Relaxed structures from a DFT study of Ir on Si's site in SiO2 (P3221)

They can include metastable forms and reference structures, such as a clean host or a free molecule. Learned potentials proposed many of the starting structures, and made any amorphous part.

A periodic cell (IrO96Si47, charge -3), relaxed in HSE06:
144
Lattice="-12.2981 4.2602 0 -2.4596 -12.7805 0 7.3788 4.2602 10.8321" pbc="T T T"
Si -5.983 -10.552 0.036
Si -8.575 -6.25 0.027
Si -6.051 -2.016 0.017
Si -8.59 2.356 0.004
O -9.532 -1.723 0.639
O -12.003 2.409 0.619
O -7.119 2.613 0.635
O -4.533 -10.475 0.705
O -7.149 -6.036 0.749
O -2.171 -5.876 0.748
O -4.626 -1.731 0.707
O -4.632 -6.785 1.08
O -9.731 -6.648 1.058
O -12.133 -5.357 1.053
O -4.641 1.821 1.138
O -7.081 -2.505 1.157
O -2.168 -2.489 1.178
O -11.989 -2.419 1.153
O -9.532 1.771 1.184
O -2.069 -11.581 1.472
Si -6.048 -6.549 1.799
Si -1.135 -6.48 1.823
Si -11.128 -6.287 1.839
Si -3.617 -2.278 1.844
Si -8.533 -2.224 1.799
Si -11.001 2.001 1.805
Si -6.098 2.078 1.767
Si -3.481 -10.993 1.862
O -1.696 -7.86 2.401
O -11.651 -7.737 2.361
O -4.1 -3.698 2.437
O -6.61 0.688 2.406
O -6.532 -7.937 2.458
O -9.042 -3.599 2.458
O -11.483 0.614 2.479
O -1.805 0.569 2.606
O -3.453 -9.745 2.936
O -8.454 -1.088 2.943
O -6.027 3.181 2.945
O -5.945 -5.449 2.977
O -1.023 -5.433 3.047
O 1.33 -1.138 2.952
O -3.617 -1.223 3.061
O -10.727 -5.479 3.204
Si -2.569 -8.564 3.546
Si -10.077 4.35 3.496
Si -7.523 -8.494 3.603
Si -5.017 -4.307 3.622
Si -0.116 -4.253 3.645
Si -7.498 0.039 3.588
Si -9.883 -4.222 3.689
Si -2.726 -0.054 3.731
O -3.51 -7.439 4.231
O -8.415 -7.305 4.219
O -1.096 -3.119 4.23
O -10.826 -3.068 4.304
O -5.927 -3.148 4.257
O 1.293 1.116 4.321
O -8.402 1.172 4.281
O -3.688 1.076 4.359
O -9.055 3.715 4.587
O -1.582 -9.103 4.71
O -6.539 -0.641 4.689
O -4.104 -4.95 4.786
O -8.873 -4.759 4.833
O 0.809 -4.834 4.833
O -4.165 3.633 4.768
O -1.843 -0.691 4.924
Si -8.546 2.394 5.329
Si -3.59 -6.346 5.411
Si -8.469 -6.21 5.407
Si -6.064 -2.009 5.398
Si 1.311 2.296 5.406
Si 1.347 -6.219 5.467
Si -1.277 -2.096 5.465
Si -3.699 2.255 5.456
O -7.005 -6.061 6.048
O 2.771 2.501 6.049
O -7.11 2.785 5.964
O -2.163 -6.056 6.103
O 0.158 -1.815 6.127
O -4.652 -1.733 6.114
O -2.231 2.493 6.075
O -9.535 -1.683 6.156
O -4.599 -6.916 6.533
O -2.289 -2.742 6.538
O -7.12 -2.53 6.485
O 2.706 -2.335 6.469
O -7.051 6.084 6.542
O 0.31 -6.765 6.576
O -4.73 1.835 6.615
O 0.285 1.914 6.588
Si -6.229 2.112 7.146
Si -6.041 -6.646 7.2
Si 1.282 -2.216 7.2
Si 3.788 2.018 7.198
Si -1.178 2.087 7.226
Si -1.122 -6.501 7.253
Si -8.5 -2.264 7.269
Si -3.679 -2.316 7.271
O -7.007 0.787 7.538
O 3.203 -7.917 7.828
O 3.293 0.623 7.834
O -4.208 4.763 7.776
O -1.628 -7.869 7.93
O 0.892 -3.601 7.926
O -1.598 0.695 7.89
O -4.32 -3.603 7.963
O -3.321 -1.177 8.332
O 1.334 -1.058 8.32
O -5.928 -5.622 8.403
O 3.927 -5.452 8.444
O -0.991 -5.365 8.39
O -6.113 3.1 8.422
O 3.824 3.118 8.375
O -1.138 3.234 8.363
Si -7.239 -0.1 8.902
Si 2.314 -8.526 9.021
Si -2.524 0.012 9.023
Si 2.377 -0.036 8.99
Si -5.114 4.222 9.002
Si -5.33 -4.263 9.07
Si -0.042 -4.251 9.076
Si -0.152 4.306 9.054
O -5.81 -0.635 9.286
O -6.587 -3.384 9.449
O 1.376 -7.4 9.687
O -1.01 -3.15 9.742
O -3.465 1.143 9.669
O 1.506 1.094 9.737
O -6.024 5.378 9.657
O -1.053 5.469 9.701
O 4.215 -3.368 9.903
O 3.33 -0.826 10.009
O -4.132 3.624 10.131
O 0.927 -4.89 10.2
O -4.308 -4.827 10.232
O -1.548 -0.586 10.155
O 0.767 3.595 10.175
O 5.673 3.597 10.181
Si 3.873 -2.114 10.82
Ir -6.159 -1.976 10.792
Si 6.211 2.234 10.825
Si -3.601 2.261 10.81

A periodic cell (IrO96Si47, charge -2, net moment 1 μB), relaxed in HSE06:
144
Lattice="-12.2981 4.2602 0 -2.4596 -12.7805 0 7.3788 4.2602 10.8321" pbc="T T T"
Si -5.994 -10.528 0.039
Si -6.094 -1.991 0.001
Si -8.498 2.255 0.011
Ir -12.744 -5.921 0.218
O -4.522 -10.362 0.629
O -2.227 -6.058 0.603
O -12.014 2.458 0.631
O -7.127 -6.05 0.682
O -4.647 -1.767 0.668
O -9.578 -1.623 0.714
O -7.038 2.45 0.667
O -9.588 -6.848 1.108
O -4.658 -6.817 1.098
O -7.128 -2.481 1.136
O -2.178 -2.52 1.133
O -12.029 -2.405 1.091
O -9.529 1.792 1.164
O -4.559 1.772 1.199
O -1.95 -11.015 1.31
Si -11.111 -6.653 1.681
Si -3.424 -10.774 1.773
Si -6.084 -6.557 1.789
Si -1.187 -6.496 1.751
Si -8.57 -2.227 1.81
Si -3.61 -2.24 1.808
Si -10.994 2.007 1.792
Si -6.023 1.983 1.826
O -9.112 -3.616 2.405
O -11.475 0.613 2.442
O -11.436 -8.008 2.532
O -6.581 -7.927 2.466
O -1.62 -7.847 2.505
O -4.141 -3.596 2.487
O -6.545 0.596 2.463
O -1.571 0.657 2.481
O -10.941 -5.478 2.849
O -3.553 -9.598 2.915
O -5.957 -5.436 2.943
O -1.135 -5.331 2.874
O -3.479 -1.095 2.927
O 1.34 -1.156 2.97
O -8.435 -1.144 3
O -5.969 3.088 3.002
Si -10.044 -4.338 3.512
Si -7.486 -8.553 3.641
Si -2.598 -8.518 3.604
Si -5.078 -4.27 3.609
Si -0.147 -4.271 3.567
Si -7.485 -0.009 3.625
Si -2.524 0.025 3.596
Si -10.012 4.235 3.625
O -10.993 -3.226 4.205
O -6.089 -3.184 4.238
O -8.402 -7.42 4.314
O -3.513 -7.366 4.28
O -1.041 -3.127 4.25
O -8.394 1.145 4.276
O -3.488 1.125 4.269
O 1.36 1.111 4.286
O 0.762 -4.973 4.699
O -9.077 -4.927 4.671
O -1.715 -9.179 4.786
O -4.129 -4.868 4.767
O -6.554 -0.651 4.766
O -1.639 -0.645 4.772
O -9.135 3.6 4.825
O -4.07 3.615 4.78
Si 1.277 -6.352 5.348
Si -8.538 -6.248 5.409
Si -3.614 -6.244 5.428
Si -6.091 -2.056 5.4
Si -1.136 -2.023 5.426
Si -3.592 2.225 5.442
Si 1.246 2.22 5.447
Si -8.532 2.254 5.443
O -9.557 -1.867 5.968
O -4.601 -1.904 5.954
O -2.174 -5.991 6.105
O -7.117 -5.928 6.101
O 0.314 -1.8 6.086
O 2.699 2.487 6.103
O -7.1 2.586 6.093
O -2.178 2.451 6.154
O 0.278 -6.806 6.531
O -4.673 1.741 6.529
O -4.652 -6.706 6.568
O -2.153 -2.555 6.552
O 2.766 -2.56 6.576
O -7.096 -2.486 6.579
O 0.254 1.703 6.605
O -7.111 6.058 6.553
Si -1.145 -6.528 7.227
Si 1.33 -2.278 7.243
Si -8.563 -2.227 7.196
Si -3.61 -2.248 7.184
Si -6.09 2.021 7.227
Si 3.747 2.025 7.232
Si -6.083 -6.414 7.251
Si -1.192 1.903 7.324
O -6.663 0.661 7.829
O -1.683 -7.901 7.864
O 3.246 -7.859 7.888
O 0.824 -3.653 7.9
O -4.107 -3.569 7.948
O 3.276 0.646 7.915
O -4.146 4.974 7.871
O -1.7 0.571 8.004
O -3.588 -0.99 8.146
O 3.718 -5.287 8.25
O -0.999 -5.443 8.405
O -5.969 -5.312 8.41
O 1.413 -1.128 8.369
O -5.942 3.142 8.384
O -1.053 3.1 8.413
O 3.84 3.159 8.373
Si 2.314 -8.488 9.038
Si 2.304 0.025 9.045
Si -7.632 0.065 9.007
Si -5.075 4.334 9.021
Si -0.14 4.25 9.034
Si -0.094 -4.285 9.064
Si -5.045 -4.172 9.131
Si -2.804 -0.015 9.191
O 3.686 -2.963 9.481
O -3.405 1.486 9.526
O -6.067 5.458 9.613
O 1.36 -7.369 9.685
O -1.052 -3.162 9.678
O 1.355 1.174 9.654
O -1.072 5.378 9.698
O -5.987 -3.143 9.882
O -1.617 -0.65 10.144
O -4.028 -4.896 10.169
O 0.845 -4.884 10.233
O 0.818 3.667 10.196
O 5.678 3.66 10.21
O 3.181 -0.558 10.265
O -6.869 -0.446 10.255
O -4.165 3.826 10.251
O -4.036 -0.588 10.498
Si -1.193 -2.029 10.827
Si 3.701 -2.006 10.77
Si 6.205 2.272 10.818
Si -3.617 2.411 10.808

A periodic cell (IrO96Si47, charge -3, net moment 2 μB), relaxed in HSE06:
144
Lattice="-12.2981 4.2602 0 -2.4596 -12.7805 0 7.3788 4.2602 10.8321" pbc="T T T"
Si -6.078 -2.011 0.038
Si -8.473 -6.246 0.077
Si -11.001 -2.004 0.075
Si -8.653 2.152 0.095
O -2.106 -6.197 0.546
O -11.99 -6.031 0.623
O -11.964 2.614 0.584
O -4.62 -10.375 0.66
O -9.542 -1.737 0.715
O -4.679 -1.602 0.694
O -7.201 2.452 0.737
O -7.062 -5.951 0.779
O -4.62 -6.902 1.007
O -2.187 -2.2 1.021
O -4.682 1.778 1.03
O -7.108 -2.571 1.143
O -2.138 -11.002 1.157
O -9.543 -6.775 1.167
O -11.996 -2.573 1.181
O -9.656 1.607 1.221
Si -3.581 -10.769 1.831
Si -11.008 -6.544 1.8
Si -5.933 -6.468 1.833
Si -8.527 -2.281 1.84
Si -3.594 -2.11 1.794
Si -11.168 1.866 1.809
Si -6.076 2.004 1.794
Si -1.13 -6.403 1.89
O 0.421 -3.744 2.2
O -3.991 -3.543 2.309
O -11.583 -7.925 2.4
O -6.523 -7.829 2.488
O -1.659 -7.834 2.52
O -9.085 -3.64 2.495
O -6.524 0.628 2.486
O -1.56 0.645 2.55
O -3.541 -9.598 2.922
O -5.61 -5.367 2.916
O -5.914 3.147 2.918
O -10.914 -5.453 2.979
O 1.351 -1.257 2.966
O -8.356 -1.175 2.997
O -3.531 -0.992 2.962
Ir -1.102 -4.568 3.211
Si -7.488 -8.468 3.595
Si -2.612 -8.473 3.635
Si -10.019 -4.283 3.649
Si -7.434 -0.031 3.644
Si -10.033 4.174 3.556
Si -4.556 -4.324 3.695
Si -2.596 0.099 3.67
O -2.958 -5.037 3.918
O -5.544 -2.989 4.103
O -1.332 -2.67 4.083
O -3.564 1.318 4.13
O -8.5 -7.375 4.2
O 1.348 1.045 4.249
O -10.987 -3.208 4.309
O -8.39 1.087 4.294
O -3.579 -7.456 4.377
O -1.674 -9.217 4.732
O 0.381 -4.986 4.741
O -9.022 3.6 4.68
O -9.043 -4.912 4.778
O -6.467 -0.628 4.775
O -4.148 3.734 4.815
O -1.835 -0.357 5.015
O -4.737 -4.956 5.261
Si -5.974 -2.079 5.328
Si -8.519 -6.298 5.408
Si 1.111 -6.224 5.356
Si -3.6 -6.132 5.372
Si -1.259 -1.856 5.396
Si -8.546 2.244 5.399
Si 1.283 2.194 5.382
Si -3.615 2.329 5.381
O -9.677 -1.654 5.942
O 2.74 2.424 6.028
O -7.078 -6.176 6.07
O 0.219 -1.649 6.068
O -7.121 2.522 6.097
O -2.168 2.486 6.055
O -2.189 -5.969 6.182
O -7.217 -2.634 6.218
O -4.735 -1.787 6.316
O 2.689 -2.456 6.521
O -4.628 1.792 6.513
O -7.096 5.977 6.541
O -4.492 -6.919 6.629
O 0.279 -6.83 6.638
O -2.173 -2.42 6.635
O 0.287 1.728 6.565
Si -8.593 -2.253 6.963
Si -5.948 -6.577 7.165
Si 1.233 -2.203 7.17
Si -6.057 2.034 7.206
Si -1.166 1.982 7.209
Si 3.758 1.972 7.189
Si -1.166 -6.507 7.27
Si -3.597 -2.264 7.34
O -9.155 -3.603 7.646
O 0.751 -3.588 7.832
O -6.508 0.632 7.84
O -1.658 0.617 7.903
O 3.256 0.602 7.86
O -4.051 4.872 7.917
O -1.681 -7.879 7.954
O -3.985 -3.653 8.054
O -8.34 -1.189 8.161
O -5.952 -5.394 8.286
O 3.84 3.11 8.329
O 1.362 -1.118 8.368
O -1.095 3.107 8.356
O -5.965 3.151 8.357
O -1.038 -5.404 8.46
O -3.518 -1.136 8.5
Si 2.337 -8.494 8.88
Si -7.484 -0.059 8.916
Si -0.092 -4.245 9.031
Si 2.349 -0.036 9.032
Si -0.194 4.245 9.042
Si -5.019 4.27 9.041
Si -5.048 -4.323 9.056
Si -2.563 0.006 9.09
O 3.838 -3.212 9.548
O 1.419 -7.397 9.618
O -6.002 -3.177 9.675
O 1.475 1.117 9.732
O -3.476 1.156 9.726
O -1.148 5.333 9.737
O -5.966 5.409 9.672
O -0.974 -3.119 9.768
O 5.861 3.708 9.937
O 0.922 -4.874 10.123
O -6.599 -0.695 10.102
O 3.309 -0.722 10.118
O -1.604 -0.615 10.233
O -4.132 3.611 10.207
O 0.71 3.583 10.198
O -4.241 -4.986 10.283
Si 6.282 2.368 10.733
Si 1.333 -6.284 10.777
Si 3.824 -2.119 10.752
Si -6.063 -2.033 10.805
